Relaxed surfaces of VMo3 (Fm-3m)

Miller indices refer to the conventional cell with roughly a = 6.2 Å. A slab's termination, or an adsorbate's site, needn't be the most stable one. Unless it was free, the lattice is the bulk crystal's, which may come from another functional.

A (110) slab (12 Mo and 4 V atoms), relaxed in r2SCAN:
16
Lattice="4.3937 0 0 0 6.2136 0 0 0 21.1705" pbc="T T F"
Mo 2.197 1.546 7.343
Mo 2.197 4.668 7.343
V 0 0 7.417
Mo 0 3.107 7.376
Mo 2.197 0 9.491
Mo 0 1.55 9.481
V 2.197 3.107 9.458
Mo 0 4.663 9.481
V 0 0 11.712
Mo 2.197 1.557 11.689
Mo 0 3.107 11.68
Mo 2.197 4.657 11.689
Mo 2.197 0 13.794
Mo 0 1.561 13.828
V 2.197 3.107 13.753
Mo 0 4.652 13.828

A (110) slab with N added as an adsorbate (24 Mo, 1 N and 8 V atoms), relaxed in r2SCAN with the first 16 atoms held:
33
Lattice="4.3937 6.2136 0 -4.3937 6.2136 0 0 0 21.1705" pbc="T T F"
Mo 0 3.107 6.126
Mo -2.197 4.668 6.093
Mo 2.197 4.668 6.093
Mo -2.197 7.759 6.093
Mo 2.197 7.759 6.093
Mo 0 9.32 6.126
V 0 0 6.167
V 0 6.214 6.167
Mo 0 1.55 8.231
V -2.197 3.107 8.208
V 2.197 3.107 8.208
Mo 0 4.663 8.231
Mo -2.197 6.214 8.241
Mo 2.197 6.214 8.241
Mo 0 7.764 8.231
Mo 0 10.877 8.231
Mo -0.012 3.111 10.447
Mo -2.197 4.668 10.415
Mo 2.197 7.737 10.417
Mo -2.197 7.814 10.403
Mo 0.012 9.325 10.447
Mo 2.197 4.663 10.457
V -4.383 6.218 10.476
V -0.011 6.218 10.476
V 2.197 3.115 12.504
Mo 2.197 6.184 12.547
V 2.197 9.309 12.55
Mo -0.005 1.557 12.571
Mo -0.034 4.647 12.637
Mo -2.197 6.279 12.579
Mo 0.005 7.771 12.571
Mo 0.034 10.86 12.637
N -2.197 4.601 13.589

A (110) slab with N added as an adsorbate (24 Mo, 1 N and 8 V atoms), relaxed in r2SCAN with the first 16 atoms held:
33
Lattice="4.3937 6.2136 0 -4.3937 6.2136 0 0 0 21.1705" pbc="T T F"
Mo 0 3.107 6.126
Mo -2.197 4.668 6.093
Mo 2.197 4.668 6.093
Mo -2.197 7.759 6.093
Mo 2.197 7.759 6.093
Mo 0 9.32 6.126
V 0 0 6.167
V 0 6.214 6.167
Mo 0 1.55 8.231
V -2.197 3.107 8.208
V 2.197 3.107 8.208
Mo 0 4.663 8.231
Mo -2.197 6.214 8.241
Mo 2.197 6.214 8.241
Mo 0 7.764 8.231
Mo 0 10.877 8.231
Mo -0.007 3.107 10.431
Mo -2.198 4.667 10.449
Mo 2.194 4.66 10.446
V 0 6.233 10.432
Mo -2.199 7.767 10.446
Mo 2.195 7.76 10.449
Mo 0.015 9.32 10.432
V 0 12.408 10.432
V -2.131 9.32 12.489
Mo -0.017 1.599 12.634
Mo -0.017 4.615 12.634
Mo -2.197 6.201 12.552
Mo 2.197 6.226 12.552
Mo -0.01 7.738 12.579
V 2.079 9.32 12.636
Mo -0.01 10.903 12.579
N -0.706 3.107 13.664

A (110) slab with N added as an adsorbate (24 Mo, 1 N and 8 V atoms), relaxed in r2SCAN with the first 16 atoms held:
33
Lattice="4.3937 6.2136 0 -4.3937 6.2136 0 0 0 21.1705" pbc="T T F"
Mo 0 3.107 6.126
Mo -2.197 4.668 6.093
Mo 2.197 4.668 6.093
Mo -2.197 7.759 6.093
Mo 2.197 7.759 6.093
Mo 0 9.32 6.126
V 0 0 6.167
V 0 6.214 6.167
Mo 0 1.55 8.231
V -2.197 3.107 8.208
V 2.197 3.107 8.208
Mo 0 4.663 8.231
Mo -2.197 6.214 8.241
Mo 2.197 6.214 8.241
Mo 0 7.764 8.231
Mo 0 10.877 8.231
Mo 0 3.107 10.407
V 0 6.261 10.417
V 0 12.38 10.417
Mo -2.184 4.658 10.453
Mo 2.184 4.658 10.453
Mo -2.209 7.769 10.453
Mo 2.209 7.769 10.453
Mo 0 9.32 10.453
Mo 0 1.518 12.612
V -2.147 3.107 12.602
V 2.147 3.107 12.602
Mo 0 4.696 12.612
Mo -2.197 6.214 12.554
Mo 2.197 6.214 12.554
Mo 0 7.782 12.564
Mo 0 10.858 12.563
N 0 3.107 13.677

A (110) slab with O added as an adsorbate (24 Mo, 1 O and 8 V atoms), relaxed in r2SCAN with the first 16 atoms held:
33
Lattice="4.3937 6.2136 0 -4.3937 6.2136 0 0 0 21.1705" pbc="T T F"
Mo 0 3.107 6.126
Mo -2.197 4.668 6.093
Mo 2.197 4.668 6.093
Mo -2.197 7.759 6.093
Mo 2.197 7.759 6.093
Mo 0 9.32 6.126
V 0 0 6.167
V 0 6.214 6.167
Mo 0 1.55 8.231
V -2.197 3.107 8.208
V 2.197 3.107 8.208
Mo 0 4.663 8.231
Mo -2.197 6.214 8.241
Mo 2.197 6.214 8.241
Mo 0 7.764 8.231
Mo 0 10.877 8.231
Mo -0.005 3.107 10.435
Mo -2.196 4.665 10.448
Mo 2.194 4.661 10.444
V 0.004 6.223 10.444
Mo -2.199 7.766 10.444
Mo 2.197 7.762 10.448
Mo 0.005 9.32 10.423
V 0.004 12.417 10.444
Mo -2.223 6.227 12.545
Mo 2.171 6.2 12.545
V -2.132 9.32 12.479
Mo 0.01 1.591 12.631
Mo 0.01 4.623 12.631
Mo 0.017 7.742 12.576
V 2.109 9.32 12.587
Mo 0.017 10.898 12.576
O -0.776 3.107 13.738

A (110) slab with O added as an adsorbate (24 Mo, 1 O and 8 V atoms), relaxed in r2SCAN with the first 16 atoms held:
33
Lattice="4.3937 6.2136 0 -4.3937 6.2136 0 0 0 21.1705" pbc="T T F"
Mo 0 3.107 6.126
Mo -2.197 4.668 6.093
Mo 2.197 4.668 6.093
Mo -2.197 7.759 6.093
Mo 2.197 7.759 6.093
Mo 0 9.32 6.126
V 0 0 6.167
V 0 6.214 6.167
Mo 0 1.55 8.231
V -2.197 3.107 8.208
V 2.197 3.107 8.208
Mo 0 4.663 8.231
Mo -2.197 6.214 8.241
Mo 2.197 6.214 8.241
Mo 0 7.764 8.231
Mo 0 10.877 8.231
Mo -0.004 3.107 10.442
Mo -2.193 4.668 10.441
Mo 2.196 4.659 10.435
Mo -2.195 7.786 10.418
Mo 2.199 7.759 10.427
Mo 0.005 9.32 10.439
V 0.001 0.005 10.471
V 0.001 6.215 10.477
Mo 2.202 6.205 12.547
V -2.193 9.314 12.496
Mo -0.006 1.557 12.567
V -2.198 3.136 12.568
Mo 0.075 4.65 12.596
Mo -2.188 6.238 12.586
Mo -0.007 7.766 12.567
Mo -0.031 10.857 12.613
O -2.584 4.572 13.703
